Relaxed structures: Fm-3m Pt(100) on P4/mmm TlAlF4(001)

13 cells of Pt(100) on 8 of TlAlF4(001), with [05-1] along [110]; the film is strained by +2.1% and +2.1% in the plane and −3.6% along its normal. The learned potential PET-MAD placed the film on the substrate, for up to three pairs of terminations. DFT then relaxed up to 6 Å on each side of the interface, with the rest of the substrate held and the rest of the film rigid, and the same atoms of each slab alone.

The interface (Al24F96Pt78Tl24), relaxed in r2SCAN+rVV10:
222
Lattice="7.2459 7.2459 0 -7.2459 7.2459 0 0 0 43.2" pbc="T T F"
Tl -3.619 3.625 6.825
Tl -7.242 7.248 6.825
Tl 0.004 7.248 6.825
Tl -3.619 10.871 6.825
F 1.804 1.823 7.714
F -1.819 5.446 7.714
F 1.816 5.413 7.715
F 5.427 5.446 7.714
F -1.807 9.037 7.715
F 5.439 9.037 7.715
F 1.804 9.069 7.714
F 1.816 12.659 7.715
F 0.002 1.495 9.488
Al -1.81 1.812 9.48
F -1.52 3.623 9.478
F 1.514 3.623 9.514
F -3.621 5.118 9.488
F 3.625 5.118 9.488
Al -5.433 5.435 9.48
Al -1.81 5.435 9.479
Al 1.813 5.435 9.48
F 0.002 5.756 9.471
F -5.143 7.246 9.478
F -2.109 7.246 9.514
F 2.103 7.246 9.478
F 5.137 7.246 9.514
F 0.002 8.741 9.488
Al -5.433 9.058 9.479
Al -1.81 9.058 9.48
Al 1.813 9.058 9.479
F -3.621 9.379 9.471
F 3.625 9.379 9.471
F -1.52 10.869 9.478
F 1.514 10.869 9.514
Al -1.81 12.681 9.479
F 0.002 13.002 9.471
F -1.814 1.827 11.247
F -1.799 5.423 11.246
F -5.437 5.45 11.247
F 1.809 5.45 11.247
F -5.422 9.046 11.246
F 1.824 9.046 11.246
F -1.814 9.073 11.247
F -1.799 12.669 11.246
Tl 0 0 12.616
Tl -3.623 3.623 12.616
Tl 0 3.623 12.616
Tl 3.623 3.623 12.616
Tl -3.623 7.246 12.616
Tl 0 7.246 12.616
Tl 3.623 7.246 12.616
Tl 0 10.869 12.616
F -1.812 1.812 13.975
F 1.812 1.812 13.975
F -5.434 5.434 13.975
F -1.812 5.434 13.975
F 1.812 5.434 13.975
F 5.434 5.434 13.975
F -1.812 9.057 13.975
F 1.812 9.057 13.975
Al -1.812 1.812 15.747
F 0 1.812 15.747
Al 1.812 1.812 15.747
F -1.812 3.623 15.747
F 1.812 3.623 15.747
Al -5.434 5.434 15.747
F -3.623 5.434 15.747
Al -1.812 5.434 15.747
F 0 5.434 15.747
Al 1.812 5.434 15.747
F 3.623 5.434 15.747
Al 5.434 5.434 15.747
F -5.434 7.246 15.747
F -1.811 7.246 15.747
F 1.811 7.246 15.747
F 5.434 7.246 15.747
F -3.623 9.057 15.747
Al -1.812 9.057 15.747
F 0 9.057 15.747
Al 1.812 9.057 15.747
F 3.623 9.057 15.747
F -1.812 10.869 15.747
F 1.811 10.869 15.747
F 0 12.68 15.747
F -1.812 1.812 17.519
F 1.812 1.812 17.519
F -5.434 5.434 17.519
F -1.812 5.434 17.519
F 1.812 5.434 17.519
F 5.434 5.434 17.519
F -1.812 9.057 17.519
F 1.812 9.057 17.519
Tl 0 0 18.879
Tl -3.623 3.623 18.879
Tl 0 3.623 18.879
Tl 3.623 3.623 18.879
Tl -3.623 7.246 18.879
Tl 0 7.246 18.879
Tl 3.623 7.246 18.879
Tl 0 10.869 18.879
F -5.335 9.092 20.09
F -1.644 5.301 20.229
F 1.63 5.451 20.188
F -1.833 9.244 20.218
F 5.206 9.126 20.329
F -1.577 12.607 20.324
F 1.997 9.176 20.424
F 1.549 12.454 20.363
F -3.628 5.688 21.707
F 3.614 5.689 21.739
F -1.54 7.276 21.746
F 0.014 2.118 21.779
F -5.728 7.26 21.751
Al -5.433 9.045 21.839
F 2.053 3.615 21.887
Al 1.788 5.426 21.932
F -3.622 8.773 21.923
Al -1.822 5.464 21.981
F 1.618 7.246 22.015
F 5.674 7.285 21.983
Al -1.8 9.066 21.965
F 0.007 9.332 22.035
Al -1.801 1.861 22.079
Al -5.43 5.463 22.091
Al 5.43 5.486 22.057
F -2.062 3.669 22.166
F -0.008 5.202 22.176
Al 1.83 9.103 22.171
F -2.027 10.887 22.181
F 3.656 8.815 22.383
F 2.042 10.908 22.362
F -0.013 12.484 22.424
F -5.457 8.984 23.622
F 1.986 5.357 23.699
F -2.044 5.771 23.705
F -1.885 8.876 23.739
F -1.418 1.845 23.805
F 5.09 5.584 23.803
F -5.082 5.866 23.764
F 1.665 8.871 23.912
Tl 3.009 7.044 24.788
Tl -3.405 7.315 24.88
Tl 0.38 2.848 25.025
Tl -0.847 11.027 24.967
Pt 1.838 4.404 26.942
Pt -4.891 8.821 26.919
Pt -0.407 0.969 27.006
Pt -1.109 3.88 27.006
Pt 4.574 4.922 26.985
Pt -4.378 5.945 27.032
Pt -1.538 6.597 26.991
Pt 1.185 7.133 26.995
Pt 4.149 7.779 27.019
Pt -2.128 9.354 26.96
Pt 0.746 9.879 26.978
Pt 3.459 10.482 27.015
Pt 0.138 12.751 26.991
Pt 0.695 2.695 28.832
Pt -3.787 10.486 28.848
Pt -0.996 11.032 28.849
Pt -2.087 2.128 28.892
Pt -2.666 4.915 28.898
Pt 0.124 5.473 28.868
Pt 2.904 6.027 28.853
Pt 5.706 6.573 28.889
Pt -6.002 7.149 28.879
Pt -3.232 7.704 28.863
Pt -0.443 8.261 28.869
Pt 2.356 8.804 28.873
Pt 1.787 11.587 28.887
Pt -0.427 1.014 30.746
Pt -0.982 3.795 30.746
Pt 1.79 4.351 30.739
Pt 4.575 4.908 30.742
Pt -4.338 6.027 30.748
Pt 1.239 7.141 30.743
Pt 4.02 7.692 30.745
Pt -4.89 8.819 30.74
Pt -2.11 9.375 30.74
Pt 0.673 9.928 30.745
Pt 0.12 12.705 30.748
Pt -1.551 6.588 30.75
Pt 3.467 10.479 30.755
Pt -2.108 2.125 32.617
Pt 0.679 2.682 32.617
Pt -2.665 4.912 32.617
Pt 0.122 5.469 32.617
Pt 2.909 6.026 32.617
Pt 5.696 6.584 32.617
Pt -6.009 7.141 32.617
Pt -3.222 7.699 32.617
Pt -0.435 8.256 32.617
Pt 2.351 8.813 32.617
Pt -3.78 10.486 32.617
Pt -0.993 11.043 32.617
Pt 1.794 11.6 32.617
Pt -0.433 1.01 34.508
Pt -0.991 3.797 34.508
Pt 1.796 4.354 34.508
Pt 4.583 4.911 34.508
Pt -4.335 6.026 34.508
Pt -1.548 6.583 34.508
Pt 1.239 7.141 34.508
Pt 4.025 7.698 34.508
Pt -4.893 8.813 34.508
Pt -2.106 9.37 34.508
Pt 0.681 9.928 34.508
Pt 3.468 10.485 34.508
Pt 0.124 12.715 34.508
Pt -2.105 2.127 36.353
Pt 0.682 2.684 36.353
Pt -2.663 4.913 36.353
Pt 0.124 5.471 36.353
Pt 2.911 6.028 36.353
Pt 5.698 6.586 36.353
Pt -6.007 7.143 36.353
Pt -3.22 7.7 36.353
Pt -0.433 8.258 36.353
Pt 2.354 8.815 36.353
Pt -3.777 10.487 36.353
Pt -0.991 11.045 36.353
Pt 1.796 11.602 36.353

The strained slab of Fm-3m Pt(100) alone (Pt78), relaxed in r2SCAN+rVV10:
78
Lattice="7.2459 7.2459 0 -7.2459 7.2459 0 0 0 22.4" pbc="T T F"
Pt -0.433 1.016 6.554
Pt -0.99 3.803 6.554
Pt 1.796 4.36 6.554
Pt 4.584 4.917 6.554
Pt -4.335 6.032 6.554
Pt -1.547 6.59 6.554
Pt 1.239 7.147 6.554
Pt 4.027 7.705 6.554
Pt -4.892 8.819 6.554
Pt -2.105 9.377 6.554
Pt 0.682 9.934 6.554
Pt 3.469 10.492 6.554
Pt 0.125 12.721 6.554
Pt -2.106 2.131 8.394
Pt 0.681 2.688 8.394
Pt -2.663 4.918 8.394
Pt 0.124 5.475 8.394
Pt 2.911 6.032 8.394
Pt 5.698 6.589 8.394
Pt -6.007 7.147 8.394
Pt -3.22 7.704 8.394
Pt -0.433 8.262 8.394
Pt 2.354 8.819 8.394
Pt -3.778 10.491 8.394
Pt -0.991 11.048 8.394
Pt 1.796 11.606 8.394
Pt -0.434 1.015 10.267
Pt -0.992 3.802 10.267
Pt 1.795 4.359 10.267
Pt 4.582 4.917 10.267
Pt -4.336 6.032 10.267
Pt -1.549 6.589 10.267
Pt 1.238 7.146 10.267
Pt 4.025 7.704 10.267
Pt -4.893 8.818 10.267
Pt -2.106 9.376 10.267
Pt 0.681 9.933 10.267
Pt 3.467 10.491 10.267
Pt 0.123 12.72 10.267
Pt -2.106 2.13 12.145
Pt 0.681 2.687 12.145
Pt -2.664 4.917 12.145
Pt 0.123 5.474 12.145
Pt 2.91 6.031 12.145
Pt 5.697 6.589 12.145
Pt -6.008 7.146 12.145
Pt -3.221 7.704 12.145
Pt -0.434 8.261 12.145
Pt 2.353 8.818 12.145
Pt -3.779 10.49 12.145
Pt -0.992 11.048 12.145
Pt 1.795 11.605 12.145
Pt -0.432 1.015 14.037
Pt -0.99 3.801 14.037
Pt 1.797 4.359 14.037
Pt 4.584 4.916 14.037
Pt -4.334 6.031 14.037
Pt -1.547 6.588 14.037
Pt 1.24 7.146 14.037
Pt 4.027 7.703 14.037
Pt -4.891 8.818 14.037
Pt -2.104 9.375 14.037
Pt 0.682 9.933 14.037
Pt 3.469 10.49 14.037
Pt 0.125 12.72 14.037
Pt -2.104 2.131 15.881
Pt 0.683 2.689 15.881
Pt -2.661 4.918 15.881
Pt 0.126 5.476 15.881
Pt 2.913 6.033 15.881
Pt 5.699 6.59 15.881
Pt -6.006 7.148 15.881
Pt -3.219 7.705 15.881
Pt -0.432 8.263 15.881
Pt 2.355 8.82 15.881
Pt -3.776 10.492 15.881
Pt -0.989 11.05 15.881
Pt 1.798 11.607 15.881
